Relaxed crystal structures

CsMoF4 (P-62m), relaxed in r2SCAN:
{"group": "P-62m", "cell": {"a": 9.881, "c": 4.123}, "sites": [["Cs", "3f", 0.4289, 0, 0], ["Mo", "3g", 0.7666, 0, 0.5], ["F", "3f", 0.768, 0, 0], ["F", "3g", 0.1815, 0, 0.5], ["F", "6k", 0.1678, 0.7113, 0.5]]}

CsCuF4 (P-62m), relaxed in r2SCAN:
{"group": "P-62m", "cell": {"a": 9.497, "c": 3.837}, "sites": [["Cs", "3f", 0.426, 0, 0], ["Cu", "3g", 0.7771, 0, 0.5], ["F", "3f", 0.778, 0, 0], ["F", "3g", 0.1671, 0, 0.5], ["F", "6k", 0.1619, 0.724, 0.5]]}

CsCuF4 (P-62m), relaxed in HSE06:
{"group": "P-62m", "cell": {"a": 9.632, "c": 3.843}, "sites": [["Cs", "3f", 0.4268, 0, 0], ["Cu", "3g", 0.7795, 0, 0.5], ["F", "3f", 0.7805, 0, 0], ["F", "3g", 0.1657, 0, 0.5], ["F", "6k", 0.1583, 0.7261, 0.5]]}

CsAgF4 (P-62m), relaxed in r2SCAN:
{"group": "P-62m", "cell": {"a": 9.762, "c": 4.141}, "sites": [["Cs", "3f", 0.4234, 0, 0], ["Ag", "3g", 0.7637, 0, 0.5], ["F", "3f", 0.7618, 0, 0], ["F", "3g", 0.1802, 0, 0.5], ["F", "6k", 0.1726, 0.7069, 0.5]]}

KMoF4 (C2), relaxed in r2SCAN:
{"group": "C2", "cell": {"a": 13.685, "b": 5.452, "c": 5.481, "beta": 93.06}, "sites": [["K", "4c", 0.1567, 0.35, 0.7163], ["Mo", "4c", 0.9488, -0.0778, 0.8116], ["F", "2a", 0, 0.2438, 0], ["F", "4c", 0.0971, 0.7932, 0.8536], ["F", "2b", 0, 0.0823, 0.5], ["F", "4c", 0.8204, 0.0856, 0.7696], ["F", "4c", 0.9015, 0.6197, 0.6545]]}

KCuF4 (Immm), relaxed in r2SCAN:
{"group": "Immm", "cell": {"a": 3.832, "b": 6.186, "c": 15.681}, "sites": [["K", "4i", 0, 0, 0.3264], ["Cu", "4i", 0, 0, 0.0933], ["F", "4g", 0, 0.2017, 0], ["F", "4j", 0.5, 0, 0.0943], ["F", "8l", 0, 0.2152, 0.1741]]}

RbCuF4 (Pmmn), relaxed in r2SCAN:
{"group": "Pmmn", "origin": 2, "cell": {"a": 7.406, "b": 7.431, "c": 6.255}, "sites": [["Rb", "2a", 0.25, 0.25, 0.5166], ["Rb", "2b", 0.25, 0.75, 0.5463], ["Cu", "4c", 0, 0, 0], ["F", "4e", 0.25, 0.0489, 0.9566], ["F", "4f", 0.9529, 0.25, 0.0321], ["F", "8g", 0.0284, 0.9853, 0.2921]]}

RbCuF4 (Immm), relaxed in r2SCAN:
{"group": "Immm", "cell": {"a": 3.845, "b": 6.569, "c": 15.697}, "sites": [["Rb", "4i", 0, 0, 0.336], ["Cu", "4i", 0, 0, 0.0934], ["F", "4g", 0, 0.1912, 0], ["F", "4j", 0.5, 0, 0.0936], ["F", "8l", 0, 0.2024, 0.1738]]}
